Relaxed structures: P-43m Cu3NbSe4(110) on P63/mmc MoSe2(0001)

2 cells of Cu3NbSe4(110) on 10 of MoSe2(0001), with [001] along [1-100]; the film is strained by +4.1% and +2.0% in the plane and −2.0% along its normal. The learned potential PET-MAD placed the film on the substrate, for up to three pairs of terminations. DFT then relaxed up to 6 Å on each side of the interface, with the rest of the substrate held and the rest of the film rigid, and the same atoms of each slab alone.

The interface (36 Cu, 40 Mo, 12 Nb and 128 Se atoms), relaxed in r2SCAN+rVV10:
216
Lattice="0 5.733 0 -16.5498 0 0 0 0 64" pbc="T T F"
Se -14.89 0.955 7.522
Se -11.58 0.955 7.522
Se -8.27 0.955 7.522
Se -4.96 0.955 7.522
Se -1.65 0.955 7.522
Se -16.545 3.822 7.522
Se -13.235 3.822 7.522
Se -9.925 3.822 7.522
Se -6.615 3.822 7.522
Se -3.305 3.822 7.522
Mo -16.547 1.91 9.176
Mo -13.237 1.91 9.176
Mo -9.927 1.91 9.176
Mo -6.617 1.91 9.176
Mo -3.307 1.91 9.176
Mo -14.892 4.777 9.176
Mo -11.582 4.777 9.176
Mo -8.272 4.777 9.176
Mo -4.962 4.777 9.176
Mo -1.652 4.777 9.176
Se -14.892 0.954 10.825
Se -11.582 0.954 10.825
Se -8.273 0.954 10.825
Se -4.963 0.954 10.825
Se -1.653 0.954 10.825
Se -16.547 3.821 10.825
Se -13.237 3.821 10.825
Se -9.928 3.821 10.825
Se -6.617 3.821 10.825
Se -3.308 3.821 10.825
Se -13.24 1.911 14.11
Se -9.93 1.911 14.11
Se -6.62 1.911 14.11
Se -3.31 1.911 14.11
Se 0 1.911 14.11
Se -14.895 4.777 14.11
Se -11.585 4.777 14.11
Se -8.275 4.777 14.11
Se -4.965 4.777 14.11
Se -1.655 4.777 14.11
Mo -14.895 0.956 15.769
Mo -11.585 0.956 15.769
Mo -8.275 0.956 15.769
Mo -4.965 0.956 15.769
Mo -1.655 0.956 15.769
Mo -13.24 3.822 15.769
Mo -9.93 3.822 15.769
Mo -6.62 3.822 15.769
Mo -3.31 3.822 15.769
Mo 0 3.822 15.769
Se -13.24 1.911 17.429
Se -9.93 1.911 17.429
Se -6.62 1.911 17.429
Se -3.31 1.911 17.429
Se 0 1.911 17.429
Se -14.895 4.777 17.429
Se -11.585 4.777 17.429
Se -8.275 4.777 17.429
Se -4.965 4.777 17.429
Se -1.655 4.777 17.429
Se -14.895 0.956 20.673
Se -11.585 0.956 20.673
Se -8.275 0.956 20.673
Se -4.965 0.956 20.673
Se -1.655 0.956 20.673
Se -13.24 3.822 20.673
Se -9.93 3.822 20.673
Se -6.62 3.822 20.673
Se -3.31 3.822 20.673
Se 0 3.822 20.673
Mo -13.24 1.911 22.332
Mo -9.93 1.911 22.332
Mo -6.62 1.911 22.332
Mo -3.31 1.911 22.332
Mo 0 1.911 22.332
Mo -14.895 4.777 22.332
Mo -11.585 4.777 22.332
Mo -8.275 4.777 22.332
Mo -4.965 4.777 22.332
Mo -1.655 4.777 22.332
Se -14.895 0.956 23.992
Se -11.585 0.956 23.992
Se -8.275 0.956 23.992
Se -4.965 0.956 23.992
Se -1.655 0.956 23.992
Se -13.24 3.822 23.992
Se -9.93 3.822 23.992
Se -6.62 3.822 23.992
Se -3.31 3.822 23.992
Se 0 3.822 23.992
Se -13.254 1.923 27.193
Se -9.907 1.921 27.24
Se -0.011 1.921 27.205
Se -14.909 4.784 27.201
Se -11.581 4.782 27.209
Se -6.637 1.928 27.298
Se -3.345 1.92 27.253
Se -8.27 4.778 27.307
Se -5.004 4.766 27.296
Se -1.683 4.774 27.253
Mo -11.603 0.978 28.848
Mo -14.905 0.96 28.86
Mo -8.286 0.96 28.944
Mo -4.983 0.952 28.932
Mo -1.649 0.977 28.874
Mo -16.539 3.82 28.875
Mo -13.257 3.832 28.855
Mo -9.96 3.825 28.911
Mo -3.331 3.819 28.935
Mo -6.64 3.816 28.986
Se -16.538 1.917 30.538
Se -13.259 1.922 30.519
Se -9.968 1.903 30.541
Se -3.295 1.883 30.542
Se -14.891 4.788 30.528
Se -11.637 4.823 30.498
Se -1.616 4.804 30.538
Se -6.629 1.894 30.624
Se -4.968 4.785 30.606
Se -8.359 4.782 30.655
Cu -1.663 4.91 32.892
Cu -9.341 4.791 32.965
Se -11.164 3.264 33.2
Se -3.401 3.356 33.315
Se -1.036 0.485 34.813
Se -9.132 0.465 34.916
Se -13.118 0.538 35.05
Nb -11.193 4.82 35.053
Se -5.003 0.596 35.22
Cu -11.124 1.929 35.198
Cu -3.007 1.975 35.245
Nb -3.094 4.871 35.158
Se -15.35 3.482 36.942
Cu -0.856 4.862 36.928
Se -7.082 3.449 36.961
Cu -13.258 4.848 36.999
Cu -9.125 4.834 36.97
Se -11.175 3.468 37.098
Cu -5.026 4.794 37.086
Se -2.91 3.478 37.164
Se -13.377 0.577 38.937
Se -9.101 0.585 38.938
Se -5.102 0.577 38.937
Se -0.826 0.585 38.938
Cu -15.378 2.029 38.941
Cu -7.103 2.029 38.941
Nb -15.375 4.9 38.937
Nb -7.1 4.9 38.937
Se -11.231 3.475 40.846
Se -2.956 3.475 40.846
Se -15.372 3.475 40.928
Se -7.097 3.475 40.928
Cu -13.303 4.846 40.887
Cu -9.162 4.846 40.885
Cu -5.028 4.846 40.887
Cu -0.887 4.846 40.885
Se -13.238 0.585 42.835
Se -9.24 0.577 42.834
Se -4.963 0.585 42.835
Se -0.965 0.577 42.834
Cu -11.24 2.029 42.838
Cu -2.966 2.029 42.838
Nb -11.238 4.9 42.834
Nb -2.963 4.9 42.834
Se -15.368 3.475 44.743
Se -7.093 3.475 44.743
Se -11.234 3.475 44.825
Se -2.959 3.475 44.825
Cu -13.3 4.846 44.782
Cu -9.166 4.846 44.784
Cu -5.025 4.846 44.782
Cu -0.891 4.846 44.784
Se -13.377 0.577 46.731
Se -9.101 0.585 46.732
Se -5.102 0.577 46.731
Se -0.826 0.585 46.732
Cu -15.378 2.029 46.735
Cu -7.103 2.029 46.735
Nb -15.375 4.9 46.731
Nb -7.1 4.9 46.731
Se -11.231 3.475 48.64
Se -2.956 3.475 48.64
Se -15.372 3.475 48.721
Se -7.097 3.475 48.721
Cu -13.303 4.846 48.681
Cu -9.162 4.846 48.679
Cu -5.028 4.846 48.681
Cu -0.887 4.846 48.679
Se -13.238 0.585 50.629
Se -9.24 0.577 50.628
Se -4.963 0.585 50.629
Se -0.965 0.577 50.628
Cu -11.24 2.029 50.632
Cu -2.966 2.029 50.632
Nb -11.238 4.9 50.628
Nb -2.963 4.9 50.628
Se -15.406 3.489 52.528
Se -7.131 3.489 52.528
Cu -13.324 4.803 52.541
Cu -5.049 4.803 52.541
Se -11.239 3.472 52.616
Se -2.964 3.472 52.616
Cu -9.181 4.879 52.59
Cu -0.906 4.879 52.59
Se -13.325 0.583 54.447
Se -5.051 0.583 54.447
Se -9.047 0.588 54.534
Se -0.772 0.588 54.534
Cu -15.342 2.014 54.475
Cu -7.067 2.014 54.475
Nb -15.392 4.886 54.538
Nb -7.117 4.886 54.538
Cu -13.304 4.637 56.059
Cu -5.029 4.637 56.059
Se -15.187 3.375 56.489
Se -6.912 3.375 56.489

The strained slab of P-43m Cu3NbSe4(110) alone (36 Cu, 12 Nb and 48 Se atoms), relaxed in r2SCAN+rVV10:
96
Lattice="0 5.733 0 -16.5498 0 0 0 0 38.4" pbc="T T F"
Se -11.057 3.394 7.497
Se -2.781 3.394 7.496
Cu -9.198 4.704 7.887
Cu -0.922 4.704 7.887
Se -13.181 0.602 9.431
Se -4.906 0.602 9.431
Se -9.183 0.598 9.539
Se -0.908 0.598 9.539
Cu -11.198 2.027 9.51
Cu -2.922 2.027 9.51
Nb -11.249 4.895 9.454
Nb -2.974 4.894 9.453
Se -15.375 3.491 11.369
Se -7.1 3.492 11.369
Cu -9.199 4.825 11.438
Cu -0.924 4.825 11.438
Cu -13.312 4.906 11.385
Cu -5.037 4.906 11.384
Se -11.268 3.496 11.469
Se -2.993 3.496 11.469
Se -13.377 0.596 13.355
Se -9.101 0.604 13.356
Se -5.102 0.596 13.355
Se -0.826 0.604 13.356
Cu -15.377 2.048 13.358
Cu -7.103 2.048 13.358
Nb -15.375 4.919 13.354
Nb -7.1 4.919 13.354
Se -15.371 3.493 15.345
Se -11.23 3.493 15.263
Se -7.096 3.493 15.345
Se -2.956 3.493 15.263
Cu -13.303 4.864 15.305
Cu -9.162 4.864 15.302
Cu -5.028 4.864 15.305
Cu -0.887 4.864 15.302
Se -13.238 0.604 17.253
Se -9.239 0.596 17.252
Se -4.963 0.604 17.253
Se -0.964 0.596 17.252
Cu -11.24 2.048 17.255
Cu -2.965 2.048 17.255
Nb -11.238 4.919 17.251
Nb -2.963 4.919 17.251
Se -15.368 3.493 19.16
Se -11.234 3.493 19.242
Se -7.093 3.493 19.16
Se -2.959 3.493 19.242
Cu -13.3 4.864 19.199
Cu -9.165 4.864 19.201
Cu -5.025 4.864 19.199
Cu -0.891 4.864 19.201
Se -13.377 0.596 21.149
Se -9.101 0.604 21.15
Se -5.102 0.596 21.149
Se -0.826 0.604 21.15
Nb -15.375 4.919 21.148
Nb -7.1 4.919 21.148
Cu -15.377 2.048 21.152
Cu -7.103 2.048 21.152
Se -15.371 3.493 23.139
Se -11.23 3.493 23.057
Se -7.096 3.493 23.139
Se -2.956 3.493 23.057
Cu -13.303 4.864 23.098
Cu -9.162 4.864 23.096
Cu -5.028 4.864 23.098
Cu -0.887 4.864 23.096
Se -13.238 0.604 25.047
Se -9.239 0.596 25.046
Se -4.963 0.604 25.047
Se -0.964 0.596 25.046
Cu -11.24 2.048 25.049
Cu -2.965 2.048 25.049
Nb -11.238 4.919 25.045
Nb -2.963 4.919 25.045
Se -15.405 3.508 26.945
Se -7.131 3.508 26.945
Se -11.239 3.491 27.034
Se -2.964 3.491 27.034
Cu -13.323 4.821 26.959
Cu -5.048 4.821 26.959
Cu -9.181 4.897 27.008
Cu -0.906 4.897 27.008
Se -13.325 0.602 28.865
Se -5.05 0.602 28.865
Cu -15.342 2.032 28.892
Cu -7.067 2.032 28.892
Se -9.047 0.606 28.951
Se -0.772 0.606 28.951
Nb -15.391 4.905 28.955
Nb -7.116 4.905 28.955
Cu -13.304 4.656 30.476
Cu -5.029 4.656 30.476
Se -15.187 3.394 30.906
Se -6.912 3.394 30.906
